Relaxed surfaces of Ga3STe2 (Cm)

Miller indices refer to the conventional cell with roughly a = 6.8 Å, b = 11.8 Å, c = 8.6 Å, beta = 106.1°. A slab's termination, or an adsorbate's site, needn't be the most stable one. Unless it was free, the lattice is the bulk crystal's, which may come from another functional.

A (001) slab (12 Ga, 4 S and 8 Te atoms), relaxed in r2SCAN+rVV10 with the first 12 atoms held:
24
Lattice="6.7616 0 0 3.3808 5.8597 0 0 0 27.5211" pbc="T T F"
Ga 2.248 0 10.804
Ga 5.358 1.802 10.81
Ga 8.739 4.058 10.81
S 4.321 0 11.895
Te 7.704 1.946 12.057
Te 4.323 3.914 12.057
Te 5.313 1.946 15.464
Te 8.694 3.914 15.464
S 1.938 0 15.627
Ga 6.622 0 16.711
Ga 2.97 1.803 16.712
Ga 6.351 4.056 16.712
Te 7.702 1.953 7.123
Te 4.322 3.906 7.123
S 4.325 0 7.303
Ga 2.242 0 8.375
Ga 5.362 1.805 8.379
Ga 8.743 4.055 8.379
Ga 6.616 0 19.141
Ga 2.974 1.805 19.143
Ga 6.354 4.055 19.143
S 1.935 0 20.217
Te 5.315 1.952 20.396
Te 8.695 3.907 20.396

A (010) slab (12 Ga, 4 S and 8 Te atoms), relaxed in r2SCAN+rVV10:
24
Lattice="6.7616 0 0 2.3879 8.3341 0 0 0 24.0116" pbc="T T F"
Te 6.694 2.531 6.967
Te 2.365 5.779 6.977
Ga 4.735 1.186 7.774
Ga 7.132 7.07 7.797
Ga 1.148 1.229 8.926
Ga 3.55 7.116 8.923
S 3.234 2.335 9.074
S 5.608 5.963 9.097
Ga 4.255 1.218 10.916
Ga 6.64 7.106 10.918
Te 6.64 2.438 10.981
Te 2.273 5.897 10.972
Te 3.259 2.438 13.03
Te 5.654 5.897 13.04
Ga 0.875 1.218 13.096
Ga 3.259 7.106 13.094
S 6.615 2.335 14.938
S 2.227 5.963 14.915
Ga 4.528 1.229 15.086
Ga 6.931 7.116 15.089
Ga 1.354 1.186 16.237
Ga 3.751 7.07 16.215
Te 3.313 2.531 17.044
Te 5.746 5.779 17.034

A (133) slab (36 Ga, 12 S and 24 Te atoms), relaxed in r2SCAN+rVV10 with the first 29 atoms held:
72
Lattice="11.7134 0 0 -3.7951 14.0749 0 0 0 26.2502" pbc="T T F"
Te 6.016 1.938 11.101
Te 9.928 1.928 11.109
Te 2.227 7.645 11.136
Te 6.139 7.635 11.143
S -1.678 7.734 11.272
Ga -1.674 13.595 11.33
Ga 4.185 9.428 11.374
Ga 0.12 9.213 11.531
Ga 8.24 9.219 11.528
Ga 2.382 13.384 11.485
Ga 5.976 13.376 11.483
S 4.181 13.187 12.976
Te 0.284 4.909 13.146
Te 8.086 4.919 13.139
Te 0.278 13.277 13.112
Te 8.08 13.287 13.104
S 4.18 5.008 13.275
Ga 4.184 10.869 13.333
Ga -1.67 6.702 13.377
Ga 2.385 6.493 13.531
Ga 5.979 6.488 13.534
Ga 0.121 10.651 13.486
Ga 8.24 10.658 13.488
S -1.674 10.461 14.979
Te 2.231 2.193 15.142
Te 6.143 2.183 15.149
Te 2.225 10.561 15.107
Te 6.137 10.551 15.114
Ga -1.67 8.143 15.336
Ga 1.377 2.81 6.84
Ga 6.696 2.924 6.805
Te 2.311 12.964 6.981
Te 6.217 13.18 7.012
Ga 9.707 3.238 7.172
S -1.685 13.042 7.178
Ga 7.993 0.761 7.438
Ga 0.452 0.557 7.582
Te 3.989 3.555 7.582
Ga 0.191 14.052 8.015
S 7.839 4.325 8.436
Te 0.152 4.502 8.557
Te 0.286 10.347 9.113
Te 8.065 10.325 9.088
S 4.211 10.474 9.228
Ga 7.961 2.262 9.415
Ga -1.719 12.081 9.395
Ga 3.936 1.806 9.548
Ga 2.409 11.911 9.517
Ga 6.003 11.956 9.49
Ga 0.337 2.061 9.575
S 2.155 1.878 11.008
Ga 4.189 3.943 15.33
S 10.04 2.286 15.508
Ga 0.138 3.735 15.483
Ga 8.231 3.737 15.474
Ga 2.374 7.895 15.528
Ga 5.994 7.886 15.531
S 4.183 7.669 16.992
Te 0.269 7.785 17.143
Te 8.101 7.784 17.143
Ga 4.184 5.321 17.319
Ga 0.151 5.123 17.434
Ga 8.217 5.121 17.429
Ga 2.355 2.038 17.884
Ga 6.013 2.04 17.894
Ga 10.041 2.154 17.919
S 4.183 0.953 18.519
Te 0.313 0.759 18.717
Te 8.056 0.763 18.727
S 10.04 4.437 18.706
Te 2.236 4.558 18.926
Te 6.134 4.561 18.926

A (011) slab (24 Ga, 8 S and 16 Te atoms), relaxed in r2SCAN+rVV10 with the first 28 atoms held:
48
Lattice="6.7616 0 0 2.3879 14.3807 0 0 0 30.7185" pbc="T T F"
Ga 5.358 3.948 11.625
S 4.326 6.047 11.786
S 3.328 12.985 12.141
Ga 1.977 0.701 12.301
Ga 2.249 5.418 12.67
Te 7.701 7.727 12.781
Te 4.323 0.096 13.401
Ga 5.358 2.54 13.608
Ga 5.358 6.887 13.716
Te 4.321 9.33 13.922
Te 0.942 1.7 14.541
Ga 2.248 4.012 14.648
Ga 1.977 8.723 15.021
S 7.707 10.822 15.182
S 4.321 3.379 15.537
Ga 5.358 5.477 15.697
Ga 5.63 10.193 16.066
Te 4.321 12.502 16.177
Te 0.942 4.871 16.797
Ga 1.977 7.315 17.004
Ga 1.977 11.663 17.111
Te 7.701 14.106 17.318
Te 4.323 6.475 17.937
Ga 5.629 8.787 18.044
Ga 5.358 13.499 18.417
S 1.938 1.217 18.578
S 7.702 8.155 18.933
Ga 1.977 10.252 19.093
Te 6.819 14.107 6.975
S 0.923 1.323 8.353
Ga 4.819 13.987 8.476
Ga 5.596 0.573 9.194
Te 4.34 2.948 9.391
Ga 1.975 2.154 10.328
Te 0.94 4.576 10.511
Ga 4.832 12.557 10.46
Te 6.821 11.165 11.087
Ga 7.977 13.546 11.199
Ga 6.583 0.662 19.517
Te 5.428 3.045 19.631
Te 4.322 9.624 20.205
Ga 3.439 1.653 20.261
Ga 5.357 12.047 20.389
Te 7.723 11.255 21.327
Ga 8.978 13.633 21.521
Ga 3.429 0.215 22.24
S 4.305 12.882 22.362
Te 5.426 0.092 23.745
